Relaxed structures: Fm-3m Pt(111) on P213 PtAl(110)

10 cells of Pt(111) on 2 of PtAl(110), with [1-21] along [001]; the film is strained by +1.0% and −1.0% in the plane and +0.2% along its normal. The learned potential PET-MAD placed the film on the substrate, for up to three pairs of terminations. DFT then relaxed up to 6 Å on each side of the interface, with the rest of the substrate held and the rest of the film rigid, and the same atoms of each slab alone.

The interface (Al32Pt92), relaxed in r2SCAN+rVV10:
124
Lattice="4.8691 0 0 0 13.772 0 0 0 40.32" pbc="T T F"
Al 2.973 6.801 7.151
Al 2.973 13.687 7.151
Al 1.927 4.067 7.699
Pt 0.542 6.176 7.675
Al 1.927 10.953 7.699
Pt 0.542 13.062 7.675
Pt 4.331 3.518 8.295
Pt 4.331 10.404 8.295
Pt 1.967 1.733 8.547
Pt 1.967 8.619 8.547
Al 4.431 1.143 9.204
Al 4.431 8.029 9.204
Pt 2.909 5.836 9.46
Pt 2.909 12.722 9.46
Al 0.453 5.156 10.013
Al 0.453 12.042 10.013
Al 2.903 3.401 10.385
Al 2.903 10.287 10.385
Al 1.956 0.667 11.031
Al 1.956 7.553 11.031
Pt 0.482 2.771 11.057
Pt 0.482 9.657 11.057
Pt 4.402 0.015 11.703
Pt 4.402 6.901 11.703
Pt 1.965 5.157 12.133
Pt 1.965 12.043 12.133
Pt 2.897 2.376 12.762
Al 4.411 4.516 12.762
Pt 2.897 9.262 12.762
Al 4.411 11.402 12.762
Al 0.458 1.721 13.41
Al 0.458 8.607 13.41
Al 2.893 0 13.835
Al 2.893 6.886 13.835
Al 1.976 4.091 14.483
Pt 0.463 6.232 14.483
Al 1.976 10.977 14.483
Pt 0.463 13.118 14.483
Pt 4.409 3.437 15.126
Pt 4.396 10.339 15.14
Pt 1.959 8.61 15.54
Pt 1.98 1.716 15.567
Al 4.425 1.061 16.203
Pt 2.892 5.817 16.177
Al 4.387 7.958 16.166
Pt 2.893 12.713 16.206
Al 0.452 5.183 16.856
Al 0.492 12.084 16.898
Al 2.904 3.455 17.261
Al 2.865 10.382 17.277
Pt 0.439 9.696 17.841
Pt 0.469 2.796 17.873
Al 1.928 7.523 17.908
Al 2.037 0.667 17.972
Pt 4.315 6.899 18.539
Pt 4.415 13.743 18.581
Pt 2.015 5.198 18.876
Pt 2.04 12.143 19.043
Pt 2.793 9.287 19.54
Pt 3.009 2.479 19.586
Al 4.539 4.689 19.678
Al 4.539 11.345 19.675
Al 0.568 1.641 20.097
Al 0.381 8.55 20.087
Pt 4.184 6.615 21.518
Pt 1.712 5.261 21.595
Pt 1.491 10.798 21.582
Pt 1.462 13.533 21.605
Pt 3.863 12.195 21.802
Pt 3.882 1.084 21.88
Pt 4.112 3.863 21.874
Pt 1.784 7.921 21.886
Pt 4.006 9.452 21.95
Pt 1.661 2.59 21.976
Pt 3.259 5.31 24.046
Pt 0.761 12.149 24.019
Pt 0.804 1.115 24.109
Pt 0.84 3.937 24.142
Pt 0.838 6.654 24.056
Pt 0.86 9.426 24.087
Pt 3.288 2.521 24.215
Pt 3.322 8.028 24.162
Pt 3.213 10.818 24.153
Pt 3.179 13.535 24.15
Pt 2.415 1.153 26.415
Pt 0.017 2.531 26.411
Pt 2.442 3.927 26.388
Pt 4.86 5.303 26.357
Pt 2.434 6.66 26.365
Pt 0.023 8.045 26.391
Pt 2.434 9.417 26.392
Pt 4.856 10.792 26.377
Pt 2.383 12.172 26.386
Pt 4.841 13.538 26.361
Pt 4.053 1.155 28.631
Pt 1.619 2.532 28.631
Pt 4.053 3.909 28.631
Pt 1.619 5.286 28.631
Pt 4.053 6.663 28.631
Pt 1.619 8.041 28.631
Pt 4.053 9.418 28.631
Pt 1.619 10.795 28.631
Pt 4.053 12.172 28.631
Pt 1.619 13.55 28.631
Pt 0.803 1.154 30.881
Pt 3.237 2.531 30.881
Pt 0.803 3.908 30.881
Pt 3.237 5.286 30.881
Pt 0.803 6.663 30.881
Pt 3.237 8.04 30.881
Pt 0.803 9.417 30.881
Pt 3.237 10.794 30.881
Pt 0.803 12.172 30.881
Pt 3.237 13.549 30.881
Pt 2.421 1.157 33.172
Pt 4.856 2.534 33.172
Pt 2.421 3.911 33.172
Pt 4.856 5.288 33.172
Pt 2.421 6.666 33.172
Pt 4.856 8.043 33.172
Pt 2.421 9.42 33.172
Pt 4.856 10.797 33.172
Pt 2.421 12.174 33.172
Pt 4.856 13.552 33.172

The strained slab of Fm-3m Pt(111) alone (Pt60), relaxed in r2SCAN+rVV10:
60
Lattice="4.8691 0 0 0 13.772 0 0 0 25.6" pbc="T T F"
Pt 4.058 1.174 7.172
Pt 1.623 2.551 7.171
Pt 4.057 3.929 7.171
Pt 1.623 5.306 7.171
Pt 4.059 6.683 7.172
Pt 1.623 8.061 7.171
Pt 4.057 9.438 7.171
Pt 1.624 10.815 7.17
Pt 4.058 12.192 7.17
Pt 1.623 13.569 7.171
Pt 0.794 1.169 9.444
Pt 3.228 2.546 9.444
Pt 0.793 3.924 9.443
Pt 3.228 5.301 9.444
Pt 0.795 6.679 9.444
Pt 3.228 8.056 9.443
Pt 0.792 9.433 9.443
Pt 3.225 10.81 9.443
Pt 0.792 12.187 9.443
Pt 3.228 13.564 9.443
Pt 2.414 1.166 11.685
Pt 4.849 2.543 11.685
Pt 2.415 3.92 11.685
Pt 4.849 5.297 11.685
Pt 2.415 6.674 11.685
Pt 4.848 8.052 11.685
Pt 2.413 9.429 11.685
Pt 4.847 10.806 11.685
Pt 2.413 12.183 11.685
Pt 4.849 13.56 11.685
Pt 4.03 1.163 13.925
Pt 1.595 2.541 13.925
Pt 4.03 3.918 13.925
Pt 1.595 5.295 13.925
Pt 4.03 6.672 13.925
Pt 1.595 8.049 13.925
Pt 4.03 9.427 13.925
Pt 1.595 10.804 13.925
Pt 4.03 12.181 13.925
Pt 1.595 13.558 13.925
Pt 0.779 1.163 16.175
Pt 3.214 2.54 16.175
Pt 0.779 3.917 16.175
Pt 3.214 5.295 16.175
Pt 0.779 6.672 16.175
Pt 3.214 8.049 16.175
Pt 0.779 9.426 16.175
Pt 3.214 10.803 16.175
Pt 0.779 12.181 16.175
Pt 3.214 13.558 16.175
Pt 2.397 1.166 18.466
Pt 4.832 2.543 18.466
Pt 2.397 3.92 18.466
Pt 4.832 5.297 18.466
Pt 2.397 6.674 18.466
Pt 4.832 8.052 18.466
Pt 2.397 9.429 18.466
Pt 4.832 10.806 18.466
Pt 2.397 12.183 18.466
Pt 4.832 13.56 18.466

The interface (Al32Pt92), relaxed in r2SCAN+rVV10:
124
Lattice="4.8691 0 0 0 13.772 0 0 0 40.32" pbc="T T F"
Pt 2.029 5.032 7.097
Pt 2.029 11.918 7.097
Al 4.446 4.476 7.528
Al 4.446 11.361 7.528
Pt 2.906 2.414 7.646
Pt 2.906 9.3 7.646
Al 0.444 1.681 8.095
Al 0.444 8.567 8.095
Al 2.919 0.04 8.437
Al 2.919 6.926 8.437
Pt 0.426 6.256 9.167
Pt 0.426 13.142 9.167
Al 1.976 4.077 9.325
Al 1.976 10.963 9.325
Pt 4.441 3.443 9.96
Pt 4.441 10.329 9.96
Pt 1.951 1.698 10.323
Pt 1.951 8.584 10.323
Al 4.391 1.06 10.939
Pt 2.896 5.829 10.926
Al 4.391 7.946 10.939
Pt 2.896 12.715 10.926
Al 0.472 5.186 11.61
Al 0.472 12.072 11.61
Al 2.895 3.44 12.032
Al 2.895 10.326 12.032
Al 1.976 0.648 12.677
Pt 0.463 2.789 12.677
Al 1.976 7.534 12.677
Pt 0.463 9.675 12.677
Pt 4.407 0 13.331
Pt 4.407 6.886 13.331
Pt 1.972 5.165 13.744
Pt 1.972 12.05 13.744
Pt 2.897 2.376 14.398
Al 4.411 4.516 14.398
Pt 2.897 9.262 14.398
Al 4.411 11.402 14.398
Al 0.467 1.722 15.04
Al 0.474 8.612 15.08
Al 2.885 0.001 15.452
Al 2.885 6.914 15.472
Al 1.96 4.084 16.114
Pt 0.462 6.235 16.08
Al 1.969 10.956 16.14
Pt 0.462 13.086 16.066
Pt 4.354 3.448 16.752
Pt 4.376 10.314 16.785
Pt 1.992 1.747 17.135
Pt 1.994 8.624 17.302
Al 4.414 1.108 17.669
Pt 2.815 5.802 17.812
Al 4.417 7.941 17.828
Pt 2.875 12.72 17.832
Al 0.524 5.04 18.412
Al 0.525 12.03 18.485
Al 2.826 10.489 19.063
Pt 0.521 2.775 19.401
Pt 0.414 9.735 19.478
Al 2.113 0.684 19.643
Al 2.875 3.869 19.605
Pt 4.52 0.029 19.843
Al 1.849 7.442 19.78
Pt 4.318 6.593 19.896
Pt 3.362 2.179 21.471
Pt 3.294 10.409 21.483
Pt 0.787 11.77 21.529
Pt 3.351 4.923 21.849
Pt 0.936 0.839 21.946
Pt 0.935 3.595 21.884
Pt 0.904 9.055 21.937
Pt 3.173 13.085 21.928
Pt 0.944 6.309 22.008
Pt 3.276 7.751 22.009
Pt 2.513 0.814 24.145
Pt 0.041 2.176 24.125
Pt 2.521 3.537 24.125
Pt 4.841 10.481 24.074
Pt 2.399 11.791 24.097
Pt 0.042 13.18 24.109
Pt 0.09 4.919 24.202
Pt 2.543 6.304 24.234
Pt 0.077 7.72 24.234
Pt 2.466 9.109 24.198
Pt 4.112 0.802 26.414
Pt 1.684 2.178 26.408
Pt 4.113 3.545 26.416
Pt 1.693 4.925 26.441
Pt 4.107 9.096 26.429
Pt 1.645 10.475 26.412
Pt 4.077 11.837 26.385
Pt 1.654 13.207 26.413
Pt 4.136 6.313 26.456
Pt 1.692 7.7 26.46
Pt 0.873 0.809 28.669
Pt 3.308 2.186 28.669
Pt 0.873 3.563 28.669
Pt 3.308 4.94 28.669
Pt 0.873 6.318 28.669
Pt 3.308 7.695 28.669
Pt 0.873 9.072 28.669
Pt 3.308 10.449 28.669
Pt 0.873 11.826 28.669
Pt 3.308 13.204 28.669
Pt 2.492 0.808 30.92
Pt 0.057 2.185 30.92
Pt 2.492 3.563 30.92
Pt 0.057 4.94 30.92
Pt 2.492 6.317 30.92
Pt 0.057 7.694 30.92
Pt 2.492 9.071 30.92
Pt 0.057 10.449 30.92
Pt 2.492 11.826 30.92
Pt 0.057 13.203 30.92
Pt 4.11 0.811 33.211
Pt 1.675 2.188 33.211
Pt 4.11 3.565 33.211
Pt 1.675 4.942 33.211
Pt 4.11 6.32 33.211
Pt 1.675 7.697 33.211
Pt 4.11 9.074 33.211
Pt 1.675 10.451 33.211
Pt 4.11 11.829 33.211
Pt 1.675 13.206 33.211

The interface (Al32Pt92), relaxed in r2SCAN+rVV10:
124
Lattice="4.8691 0 0 0 13.772 0 0 0 40.32" pbc="T T F"
Al 0.176 1.624 7.117
Al 0.176 8.51 7.117
Al 2.868 6.818 7.437
Al 2.868 13.704 7.437
Pt 0.451 6.193 7.906
Pt 0.451 13.079 7.906
Al 1.899 4.099 8.038
Al 1.899 10.985 8.038
Pt 4.299 3.482 8.476
Pt 4.299 10.368 8.476
Pt 1.957 1.753 8.997
Pt 1.957 8.639 8.997
Al 4.382 1.108 9.742
Pt 2.902 5.826 9.749
Al 4.382 7.994 9.742
Pt 2.902 12.712 9.749
Al 0.438 5.159 10.351
Al 0.438 12.045 10.351
Al 2.92 3.44 10.746
Al 2.92 10.326 10.746
Al 1.956 0.656 11.427
Pt 0.471 2.801 11.411
Al 1.956 7.542 11.427
Pt 0.471 9.687 11.411
Pt 4.403 0.01 12.082
Pt 4.403 6.896 12.082
Pt 1.972 5.165 12.477
Pt 1.972 12.05 12.477
Pt 2.897 2.376 13.131
Al 4.411 4.516 13.131
Pt 2.897 9.262 13.131
Al 4.411 11.402 13.131
Al 0.458 1.721 13.779
Al 0.458 8.607 13.779
Al 2.893 0 14.204
Al 2.893 6.886 14.204
Al 1.97 10.947 14.837
Pt 0.46 13.11 14.841
Al 1.965 4.118 14.851
Pt 0.45 6.239 14.9
Pt 4.391 3.461 15.467
Pt 4.418 10.307 15.477
Pt 1.974 1.712 15.86
Pt 1.949 8.569 15.947
Al 4.389 1.051 16.539
Pt 2.902 12.688 16.527
Pt 2.884 5.864 16.628
Al 4.404 7.937 16.707
Al 0.446 12.075 17.228
Al 0.452 5.229 17.311
Al 2.89 10.329 17.546
Al 2.888 3.479 17.566
Pt 0.481 2.775 18.081
Al 1.937 0.608 18.247
Pt 0.481 9.68 18.245
Al 1.976 7.516 18.539
Pt 4.396 0.082 18.961
Pt 4.44 6.825 19.149
Pt 2.04 12.101 19.21
Pt 2.029 5.132 19.38
Pt 2.705 2.34 19.746
Pt 2.948 9.425 19.787
Al 4.574 4.13 19.948
Al 4.571 11.502 19.933
Pt 1.304 6.596 21.684
Pt 3.82 13.406 21.667
Pt 1.44 0.998 21.759
Pt 1.403 3.786 21.797
Pt 3.722 5.256 21.84
Pt 3.8 7.924 21.822
Pt 1.38 12.05 21.823
Pt 1.357 9.285 21.899
Pt 3.949 2.383 21.978
Pt 3.793 10.651 22.041
Pt 3.005 1.006 24.123
Pt 0.522 5.149 24.088
Pt 2.907 6.535 24.123
Pt 0.518 7.88 24.123
Pt 0.536 13.436 24.082
Pt 0.643 2.406 24.156
Pt 3.022 3.781 24.159
Pt 2.984 9.248 24.217
Pt 0.591 10.67 24.193
Pt 2.988 12.064 24.175
Pt 4.595 1.018 26.389
Pt 2.177 2.392 26.424
Pt 4.608 3.767 26.415
Pt 2.144 5.145 26.383
Pt 4.562 6.514 26.381
Pt 2.128 7.892 26.427
Pt 4.596 9.27 26.42
Pt 2.175 10.658 26.435
Pt 4.607 12.045 26.41
Pt 2.15 13.42 26.39
Pt 1.345 1.012 28.651
Pt 3.779 2.389 28.651
Pt 1.345 3.766 28.651
Pt 3.779 5.144 28.651
Pt 1.345 6.521 28.651
Pt 3.779 7.898 28.651
Pt 1.345 9.275 28.651
Pt 3.779 10.652 28.651
Pt 1.345 12.03 28.651
Pt 3.779 13.407 28.651
Pt 2.963 1.011 30.902
Pt 0.528 2.389 30.902
Pt 2.963 3.766 30.902
Pt 0.528 5.143 30.902
Pt 2.963 6.52 30.902
Pt 0.528 7.897 30.902
Pt 2.963 9.274 30.902
Pt 0.528 10.652 30.902
Pt 2.963 12.029 30.902
Pt 0.528 13.406 30.902
Pt 4.581 1.014 33.193
Pt 2.147 2.391 33.193
Pt 4.581 3.768 33.193
Pt 2.147 5.146 33.193
Pt 4.581 6.523 33.193
Pt 2.147 7.9 33.193
Pt 4.581 9.277 33.193
Pt 2.147 10.654 33.193
Pt 4.581 12.032 33.193
Pt 2.147 13.409 33.193
